Relaxed point defects in LaGaO3 (R-3c)

Each is one defect in a periodic cell, named by the atoms that it adds and removes. Nearby atoms may have rearranged, and its site needn't be the most stable one. Unless it was free, the lattice is the bulk crystal's, which may come from another functional.

Ga in place of one La atom (Ga13La11O36, charge -2), loosely relaxed in r2SCAN:
60
Lattice="-2.7654 1.5966 -8.9004 -5.5308 -6.3864 -4.4502 -8.2962 4.7898 0" pbc="T T T"
O -7.958 -3.119 -12.365
O -12.604 -0.549 -12.279
La -11.03 -3.2 -12.214
Ga -8.285 -1.647 -11.126
O -8.612 0.039 -10.071
O -9.586 -2.501 -9.986
O -12.272 -2.144 -10.022
O -6.715 -2.095 -10.021
La -11.067 -0.059 -10.017
O -13.94 0 -10.034
La -5.519 0.002 -10.015
O -12.222 2.105 -9.975
O -9.48 2.706 -10.016
Ga -13.843 1.564 -8.907
Ga -8.282 1.582 -8.904
Ga -11.054 6.378 -8.873
O -4.383 1.047 -7.899
O -9.787 5.224 -7.887
La -8.293 -1.676 -7.84
La -13.831 -1.583 -7.811
O -10.741 -1.625 -7.751
O -5.168 -1.605 -7.806
O -7.114 0.441 -7.788
O -12.597 0.503 -7.759
O -9.861 1.073 -7.824
La -11.062 3.184 -7.796
O -6.991 -3.675 -7.669
O -7.941 3.137 -7.739
Ga -11.048 -0.011 -6.666
Ga -5.516 -0.012 -6.685
Ga -8.315 4.783 -6.663
O -6.724 -5.308 -5.576
La -11.035 -3.184 -5.567
O -8.612 -3.194 -5.577
La -5.514 -3.209 -5.565
O -12.254 -1.092 -5.55
O -6.72 -1.095 -5.555
O -3.983 -0.556 -5.575
O -9.487 -0.504 -5.566
Ga -2.854 1.397 -5.584
O -11.373 1.601 -5.585
La -8.29 1.582 -5.561
O -5.884 1.583 -5.584
O -9.48 3.675 -5.528
Ga -8.281 -1.607 -4.467
Ga -5.498 3.157 -4.466
Ga -11.052 3.183 -4.448
O -7.073 -2.688 -3.362
O -7.116 2.675 -3.382
O -4.314 -2.113 -3.346
La -11.101 -0.051 -3.291
O -7.924 -0.029 -3.322
La -5.497 -0.021 -3.346
O -9.861 2.027 -3.343
O -2.422 -0.099 -3.226
O -4.393 2.108 -3.23
Ga -2.751 1.586 -2.259
Ga -8.287 1.584 -2.23
O -3.944 0.52 -1.065
O -8.621 3.2 -1.145

Ga in place of one La atom (Ga13La11O36, charge -1, atomic moments summing to 0.8 μB), loosely relaxed in r2SCAN:
60
Lattice="-2.7654 1.5966 -8.9004 -5.5308 -6.3864 -4.4502 -8.2962 4.7898 0" pbc="T T T"
O -12.616 -0.492 -12.217
O -7.956 -3.38 -12.054
Ga -8.295 -1.585 -11.107
Ga -8.063 -4.317 -10.281
O -8.618 0.027 -10.063
O -14.336 0.095 -10.137
O -6.769 -2.085 -9.956
O -12.24 -2.041 -10
La -11.04 0.026 -10.017
La -5.518 -0.023 -9.999
O -12.287 2.12 -10.025
O -9.501 2.708 -9.999
O -9.368 -2.786 -9.919
Ga -13.84 1.571 -8.911
Ga -8.292 1.591 -8.897
Ga -11.054 6.331 -8.91
O -9.777 5.174 -7.957
O -12.599 0.424 -7.892
O -4.376 0.947 -7.933
La -8.254 -1.654 -7.751
O -10.675 -1.633 -7.778
O -7.104 0.455 -7.762
O -9.862 1.078 -7.827
La -5.511 3.113 -7.806
O -7.025 -3.737 -7.701
O -5.213 -1.675 -7.743
O -7.924 3.14 -7.72
La -11.074 3.215 -7.742
Ga -11.049 -0.024 -6.71
Ga -5.486 0.003 -6.654
Ga -8.319 4.794 -6.683
La -5.51 -3.164 -5.605
O -11.368 1.6 -5.646
La -8.289 1.58 -5.57
O -5.884 1.614 -5.603
O -6.718 -5.26 -5.494
O -8.624 -3.188 -5.549
O -6.756 -1.092 -5.535
O -12.271 -1.027 -5.542
O -4.076 -0.662 -5.526
O -9.513 -0.504 -5.536
O -9.466 3.702 -5.534
Ga -11.05 3.228 -4.478
Ga -8.283 -1.624 -4.426
Ga -5.483 3.151 -4.45
O -4.307 -2.252 -3.377
La -11.029 0.014 -3.395
La -5.45 -0.016 -3.406
O -9.823 2.051 -3.412
O -7.108 2.68 -3.407
La -8.351 4.756 -3.365
O -7.077 -2.78 -3.315
O -7.907 -0.053 -3.295
O -2.472 -0.148 -3.155
O -4.421 2.087 -3.173
Ga -8.27 1.585 -2.247
Ga -2.766 1.571 -2.249
O -8.626 3.233 -1.234
La -5.526 3.191 -1.118
O -3.932 0.516 -1.015
